Relaxed structures: P4/mmm FeNi(100) on I-42d CdSnAs2(110)

6 cells of FeNi(100) on 1 of CdSnAs2(110), with [012] along [1-11]; the film is strained by +0.0% and −2.1% in the plane and +1.1% along its normal. The learned potential PET-MAD placed the film on the substrate, for up to three pairs of terminations. DFT then relaxed up to 6 Å on each side of the interface, with the rest of the substrate held and the rest of the film rigid, and the same atoms of each slab alone.

The interface (22 As, 11 Cd, 30 Fe, 30 Ni and 11 Sn atoms), relaxed in r2SCAN+rVV10:
104
Lattice="7.3937 0 0 -2.3263 7.0182 0 0 0 50.4" pbc="T T F"
As 2.459 6.305 7.608
As -0.15 2.714 7.877
Sn 6.97 0.182 8.467
Cd 2.219 3.846 8.463
Cd 1.462 6.981 9.996
Sn 6.2 3.55 10.126
As 3.746 2.615 10.198
As -1.072 6.177 10.158
Cd 7.38 0.013 12.345
As 0.027 2.658 12.296
Sn 2.511 3.5 12.326
As 2.559 6.132 12.298
Sn 3.697 0 14.476
As 3.737 2.616 14.456
Cd -1.163 3.509 14.476
As -1.1 6.157 14.495
Sn 0 0 16.64
Cd 2.534 3.509 16.64
As 2.597 6.157 16.62
As 0.04 2.616 16.659
Cd 3.697 0 18.804
As 3.76 2.648 18.823
Sn -1.163 3.509 18.804
As -1.123 6.125 18.785
As 0.063 2.648 20.949
Cd 0 0 20.968
Sn 2.534 3.509 20.968
As 2.574 6.125 20.988
Sn 3.697 0 23.132
As 3.737 2.616 23.113
Cd -1.163 3.509 23.132
As -1.1 6.157 23.152
Cd 2.443 3.51 25.203
Sn 7.387 0.003 25.296
As -0.021 2.614 25.322
As 2.587 6.141 25.289
As 3.661 2.673 27.362
As -1.117 6.138 27.446
Cd 3.728 0.04 27.481
Sn 6.149 3.49 27.476
Cd 5.065 6.522 29.726
Sn 2.66 3.055 29.761
As -0.199 3.124 29.931
As 2.313 6.704 30.094
Fe 1.122 4.865 31.331
Fe 6.016 1.451 31.357
Fe 3.587 4.85 31.433
Fe 1.087 1.431 31.458
Fe 3.516 1.356 31.522
Fe -1.329 4.685 31.478
Ni -0.08 6.584 32.593
Ni 2.412 6.62 32.626
Ni 4.897 6.612 32.561
Ni -0.102 3.111 32.727
Ni 2.34 3.127 32.694
Ni 4.781 3.098 32.672
Fe 1.082 1.333 33.926
Fe 6.002 1.337 33.887
Fe -1.334 4.872 33.946
Fe 1.147 4.882 33.905
Fe 3.616 4.878 33.929
Fe 3.526 1.336 33.954
Ni -0.124 3.105 35.178
Ni 2.339 3.116 35.177
Ni 4.802 3.1 35.168
Ni -0.057 6.608 35.164
Ni 2.41 6.616 35.157
Ni 4.873 6.624 35.15
Fe 1.073 1.352 36.408
Fe 3.536 1.352 36.419
Fe 6.001 1.352 36.401
Fe -1.327 4.86 36.417
Fe 1.141 4.863 36.415
Fe 3.606 4.864 36.411
Ni -0.127 3.107 37.675
Ni 2.338 3.107 37.675
Ni 4.802 3.107 37.675
Ni -0.058 6.616 37.675
Ni 2.407 6.616 37.675
Ni 4.871 6.616 37.675
Fe 1.071 1.353 38.938
Fe 3.535 1.353 38.938
Fe 6 1.353 38.938
Fe -1.325 4.862 38.938
Fe 1.14 4.862 38.938
Fe 3.604 4.862 38.938
Ni -0.127 3.107 40.202
Ni 2.338 3.107 40.202
Ni 4.802 3.107 40.202
Ni -0.058 6.616 40.202
Ni 2.407 6.616 40.202
Ni 4.871 6.616 40.202
Fe 1.071 1.353 41.465
Fe 3.535 1.353 41.465
Fe 6 1.353 41.465
Fe -1.325 4.862 41.465
Fe 1.14 4.862 41.465
Fe 3.604 4.862 41.465
Ni -0.127 3.107 42.728
Ni 2.338 3.107 42.728
Ni 4.802 3.107 42.728
Ni -0.058 6.616 42.728
Ni 2.407 6.616 42.728
Ni 4.871 6.616 42.728

The strained slab of P4/mmm FeNi(100) alone (30 Fe and 30 Ni atoms), relaxed in r2SCAN+rVV10:
60
Lattice="7.3937 0 0 -2.3263 7.0182 0 0 0 25.6" pbc="T T F"
Fe 1.064 1.359 7.242
Fe 3.529 1.359 7.242
Fe 5.994 1.359 7.242
Fe -1.331 4.868 7.242
Fe 1.133 4.868 7.242
Fe 3.598 4.868 7.242
Ni -0.134 3.113 8.357
Ni 2.331 3.113 8.357
Ni 4.795 3.113 8.357
Ni -0.065 6.622 8.357
Ni 2.4 6.622 8.357
Ni 4.864 6.622 8.357
Fe 1.063 1.358 9.653
Fe 3.527 1.358 9.653
Fe 5.992 1.358 9.653
Fe -1.333 4.867 9.653
Fe 1.132 4.867 9.653
Fe 3.596 4.867 9.653
Ni -0.137 3.113 10.904
Ni 2.328 3.113 10.904
Ni 4.793 3.113 10.904
Ni -0.067 6.622 10.904
Ni 2.397 6.622 10.904
Ni 4.862 6.622 10.904
Fe 1.059 1.358 12.153
Fe 3.524 1.358 12.153
Fe 5.989 1.358 12.153
Fe -1.336 4.867 12.153
Fe 1.128 4.867 12.153
Fe 3.593 4.867 12.153
Ni -0.14 3.113 13.432
Ni 2.324 3.113 13.432
Ni 4.789 3.113 13.432
Ni -0.071 6.622 13.432
Ni 2.393 6.622 13.432
Ni 4.858 6.622 13.432
Fe 1.058 1.358 14.695
Fe 3.522 1.358 14.695
Fe 5.987 1.358 14.695
Fe -1.338 4.867 14.695
Fe 1.127 4.867 14.695
Fe 3.591 4.867 14.695
Ni -0.14 3.113 15.958
Ni 2.324 3.113 15.958
Ni 4.789 3.113 15.958
Ni -0.071 6.622 15.958
Ni 2.393 6.622 15.958
Ni 4.858 6.622 15.958
Fe 1.058 1.358 17.221
Fe 3.522 1.358 17.221
Fe 5.987 1.358 17.221
Fe -1.338 4.867 17.221
Fe 1.127 4.867 17.221
Fe 3.591 4.867 17.221
Ni -0.14 3.113 18.485
Ni 2.324 3.113 18.485
Ni 4.789 3.113 18.485
Ni -0.071 6.622 18.485
Ni 2.393 6.622 18.485
Ni 4.858 6.622 18.485

The interface (22 As, 11 Cd, 30 Fe, 30 Ni and 11 Sn atoms), relaxed in r2SCAN+rVV10:
104
Lattice="7.3937 0 0 -2.3263 7.0182 0 0 0 50.4" pbc="T T F"
As 2.459 6.305 7.7
As -0.15 2.714 7.969
Sn 6.97 0.182 8.559
Cd 2.219 3.846 8.555
Cd 1.462 6.981 10.088
Sn 6.2 3.55 10.218
As 3.746 2.615 10.29
As -1.072 6.177 10.25
Cd 7.38 0.013 12.437
As 0.027 2.658 12.388
Sn 2.511 3.5 12.417
As 2.559 6.132 12.39
As 3.737 2.616 14.548
Sn 3.697 0 14.568
Cd -1.163 3.509 14.568
As -1.1 6.157 14.587
Sn 0 0 16.732
Cd 2.534 3.509 16.732
As 2.597 6.157 16.712
As 0.04 2.616 16.751
Cd 3.697 0 18.896
As 3.76 2.648 18.915
Sn -1.163 3.509 18.896
As -1.123 6.125 18.876
As 0.063 2.648 21.04
Cd 0 0 21.06
Sn 2.534 3.509 21.06
As 2.574 6.125 21.079
Sn 3.697 0 23.224
As 3.737 2.616 23.205
Cd -1.163 3.509 23.224
As -1.1 6.157 23.243
Cd 2.455 3.509 25.316
As -0.005 2.587 25.427
As 2.589 6.138 25.37
Sn 5.06 6.996 25.372
As 3.663 2.626 27.479
As -1.08 6.047 27.452
Sn 6.156 3.409 27.595
Cd 1.431 7.005 27.588
Cd -1.945 6.865 29.743
Sn 3.004 3.343 29.895
As -0.542 2.628 30.126
As 2.04 6.127 30.08
Ni 5.717 0.75 31.296
Ni 1.472 1.853 31.306
Ni 0.865 4.246 31.266
Ni 4 5.348 31.34
Ni 4.969 3.076 31.429
Ni 0.089 6.576 31.397
Fe 3.625 1.324 32.505
Fe -1.22 4.832 32.512
Fe 0.309 0.076 32.568
Fe 2.843 3.583 32.639
Fe -0.439 2.477 32.704
Fe 2.08 5.992 32.661
Ni 5.671 0.702 33.86
Ni 1.597 1.857 33.864
Ni 4.894 3.038 33.896
Ni 0.813 4.216 33.863
Ni 4.138 5.372 33.865
Ni 0.026 6.55 33.872
Fe 0.316 0.112 35.146
Fe 3.637 1.275 35.127
Fe -1.224 4.786 35.129
Fe -0.444 2.449 35.176
Fe 2.85 3.621 35.164
Fe 2.086 5.956 35.163
Ni 5.673 0.69 36.39
Ni 1.598 1.858 36.391
Ni 4.898 3.03 36.398
Ni 0.813 4.201 36.393
Ni 4.132 5.371 36.389
Ni 0.038 6.54 36.388
Fe 0.325 0.104 37.657
Fe 3.634 1.274 37.657
Fe -0.45 2.443 37.657
Fe 2.859 3.613 37.657
Fe -1.226 4.783 37.657
Fe 2.084 5.952 37.657
Ni 5.677 0.689 38.92
Ni 1.592 1.859 38.92
Ni 4.901 3.028 38.92
Ni 0.817 4.198 38.92
Ni 4.126 5.368 38.92
Ni 0.041 6.537 38.92
Fe 0.325 0.104 40.183
Fe 3.634 1.274 40.183
Fe -0.45 2.443 40.183
Fe 2.859 3.613 40.183
Fe -1.226 4.783 40.183
Fe 2.084 5.952 40.183
Ni 5.677 0.689 41.446
Ni 1.592 1.859 41.446
Ni 4.901 3.028 41.446
Ni 0.817 4.198 41.446
Ni 4.126 5.368 41.446
Ni 0.041 6.537 41.446
Fe 0.325 0.104 42.709
Fe 3.634 1.274 42.709
Fe -0.45 2.443 42.709
Fe 2.859 3.613 42.709
Fe -1.226 4.783 42.709
Fe 2.084 5.952 42.709

The strained slab of P4/mmm FeNi(100) alone (30 Fe and 30 Ni atoms), relaxed in r2SCAN+rVV10:
60
Lattice="7.3937 0 0 -2.3263 7.0182 0 0 0 25.6" pbc="T T F"
Ni 5.688 0.652 7.192
Ni 1.604 1.822 7.192
Ni 4.913 2.991 7.192
Ni 0.828 4.161 7.192
Ni 4.137 5.331 7.192
Ni 0.053 6.5 7.192
Fe 0.337 0.067 8.32
Fe 3.646 1.237 8.32
Fe -0.439 2.406 8.32
Fe 2.871 3.576 8.32
Fe -1.214 4.746 8.32
Fe 2.095 5.916 8.32
Ni 5.688 0.652 9.636
Ni 1.604 1.822 9.636
Ni 4.913 2.992 9.636
Ni 0.828 4.162 9.636
Ni 4.137 5.331 9.636
Ni 0.053 6.501 9.636
Fe 0.337 0.068 10.909
Fe 3.646 1.238 10.909
Fe -0.439 2.408 10.909
Fe 2.87 3.577 10.909
Fe -1.214 4.747 10.909
Fe 2.095 5.917 10.909
Ni 5.688 0.654 12.162
Ni 1.603 1.823 12.162
Ni 4.912 2.993 12.162
Ni 0.828 4.163 12.162
Ni 4.137 5.333 12.162
Ni 0.052 6.502 12.162
Fe 0.336 0.07 13.432
Fe 3.645 1.24 13.432
Fe -0.439 2.409 13.432
Fe 2.87 3.579 13.432
Fe -1.215 4.749 13.432
Fe 2.095 5.918 13.432
Ni 5.688 0.655 14.695
Ni 1.603 1.824 14.695
Ni 4.912 2.994 14.695
Ni 0.828 4.164 14.695
Ni 4.137 5.333 14.695
Ni 0.052 6.503 14.695
Fe 0.336 0.07 15.958
Fe 3.645 1.24 15.958
Fe -0.439 2.409 15.958
Fe 2.87 3.579 15.958
Fe -1.215 4.749 15.958
Fe 2.095 5.918 15.958
Ni 5.688 0.655 17.221
Ni 1.603 1.824 17.221
Ni 4.912 2.994 17.221
Ni 0.828 4.164 17.221
Ni 4.137 5.333 17.221
Ni 0.052 6.503 17.221
Fe 0.336 0.07 18.485
Fe 3.645 1.24 18.485
Fe -0.439 2.409 18.485
Fe 2.87 3.579 18.485
Fe -1.215 4.749 18.485
Fe 2.095 5.918 18.485
